Relaxed crystal structures

TiSnS3 (Pnma), relaxed in r2SCAN+rVV10:
{"group": "Pnma", "cell": {"a": 8.97, "b": 3.563, "c": 13.436}, "sites": [["Ti", "4c", 0.1566, 0.25, 0.0478], ["Sn", "4c", 0.4547, 0.75, 0.1714], ["S", "4c", 0.9861, 0.75, 0.1053], ["S", "4c", 0.3205, 0.75, 0.9915], ["S", "4c", 0.2581, 0.25, 0.2146]]}

TiSnS3 (Pnma), relaxed in PBEsol:
{"group": "Pnma", "cell": {"a": 8.776, "b": 3.526, "c": 13.257}, "sites": [["Ti", "4c", 0.1572, 0.25, 0.0462], ["Sn", "4c", 0.4645, 0.75, 0.1698], ["S", "4c", 0.9874, 0.75, 0.1073], ["S", "4c", 0.3251, 0.75, 0.9879], ["S", "4c", 0.2598, 0.25, 0.2144]]}

TiSnS3 (P21/m), relaxed in r2SCAN+rVV10:
{"group": "P2_1/m", "cell": {"a": 6.112, "b": 3.558, "c": 10.799, "beta": 104.62}, "sites": [["Ti", "2e", 0.0383, 0.25, 0.1383], ["Sn", "2e", 0.1804, 0.75, 0.4361], ["S", "2e", 0.2435, 0.75, 0.056], ["S", "2e", 0.8529, 0.75, 0.2287], ["S", "2e", 0.3723, 0.25, 0.3324]]}

Ti2SnS5 (C2/m), relaxed in r2SCAN+rVV10:
{"group": "C2/m", "cell": {"a": 35.263, "b": 3.483, "c": 5.78, "beta": 101.14}, "sites": [["Ti", "4i", 0.2926, 0, 0.0482], ["Ti", "4i", 0.8779, 0, 0.1375], ["Sn", "4i", 0.4658, 0, 0.2278], ["S", "4i", 0.3505, 0, 0.3483], ["S", "4i", 0.4042, 0, 0.9157], ["S", "4i", 0.936, 0, 0.4567], ["S", "4i", 0.7649, 0, 0.2581], ["S", "4i", 0.82, 0, 0.8373]]}

Ti5Sn2S12 (P2/m), relaxed in r2SCAN+rVV10:
{"group": "P2/m", "cell": {"a": 20.548, "b": 3.471, "c": 5.771, "beta": 99.58}, "sites": [["Ti", "1a", 0, 0, 0], ["Ti", "2n", 0.1453, 0.5, 0.0835], ["Ti", "2m", 0.2912, 0, 0.1599], ["Sn", "2n", 0.4414, 0.5, 0.2341], ["S", "2n", 0.2441, 0.5, 0.3755], ["S", "2n", 0.3361, 0.5, 0.9326], ["S", "2m", 0.3905, 0, 0.4693], ["S", "2m", 0.0977, 0, 0.2982], ["S", "2m", 0.1925, 0, 0.868], ["S", "2n", 0.0477, 0.5, 0.7854]]}

Ti5Sn2S12 (P2/m), no spin, relaxed in r2SCAN+rVV10:
{"group": "P2/m", "cell": {"a": 5.77, "b": 3.471, "c": 20.4, "beta": 96.62}, "sites": [["Ti", "1a", 0, 0, 0], ["Ti", "2m", 0.131, 0, 0.2911], ["Ti", "2n", 0.0616, 0.5, 0.1453], ["Sn", "2n", 0.2072, 0.5, 0.4414], ["S", "2m", 0.079, 0, 0.6096], ["S", "2m", 0.2007, 0, 0.9023], ["S", "2m", 0.3243, 0, 0.1925], ["S", "2n", 0.1316, 0.5, 0.7559], ["S", "2n", 0.2623, 0.5, 0.0477], ["S", "2n", 0.4033, 0.5, 0.3361]]}

Ti5Sn2S12 (P2/m), relaxed in PBEsol:
{"group": "P2/m", "cell": {"a": 20.211, "b": 3.423, "c": 5.715, "beta": 99.92}, "sites": [["Ti", "1a", 0, 0, 0], ["Ti", "2n", 0.1455, 0.5, 0.0838], ["Ti", "2m", 0.2915, 0, 0.1592], ["Sn", "2n", 0.4432, 0.5, 0.2309], ["S", "2n", 0.2452, 0.5, 0.38], ["S", "2n", 0.3359, 0.5, 0.9255], ["S", "2m", 0.3917, 0, 0.4735], ["S", "2m", 0.0983, 0, 0.3035], ["S", "2m", 0.192, 0, 0.863], ["S", "2n", 0.0473, 0.5, 0.7805]]}

Ti5Sn2S12 (C2/m), relaxed in r2SCAN+rVV10:
{"group": "C2/m", "cell": {"a": 39.469, "b": 3.483, "c": 5.867, "beta": 98.03}, "sites": [["Ti", "2a", 0, 0, 0], ["Ti", "4i", 0.1501, 0, 0.1185], ["Ti", "4i", 0.4248, 0, 0.9321], ["Sn", "4i", 0.2708, 0, 0.8099], ["S", "4i", 0.0507, 0, 0.2835], ["S", "4i", 0.0992, 0, 0.847], ["S", "4i", 0.2022, 0, 0.4211], ["S", "4i", 0.3257, 0, 0.101], ["S", "4i", 0.3733, 0, 0.6586], ["S", "4i", 0.4755, 0, 0.2163]]}

Ti5Sn2S12 (C2/m), relaxed in r2SCAN+rVV10:
{"group": "C2/m", "cell": {"a": 14.242, "b": 10.554, "c": 6.053, "beta": 115.82}, "sites": [["Ti", "4g", 0, 0.3318, 0], ["Ti", "4h", 0, 0.1641, 0.5], ["Ti", "2d", 0, 0.5, 0.5], ["Sn", "4i", 0.2107, 0, 0.2181], ["S", "4i", 0.1147, 0, 0.738], ["S", "8j", 0.1083, 0.3353, 0.781], ["S", "8j", 0.1107, 0.187, 0.2939], ["S", "4i", 0.6067, 0, 0.2808]]}
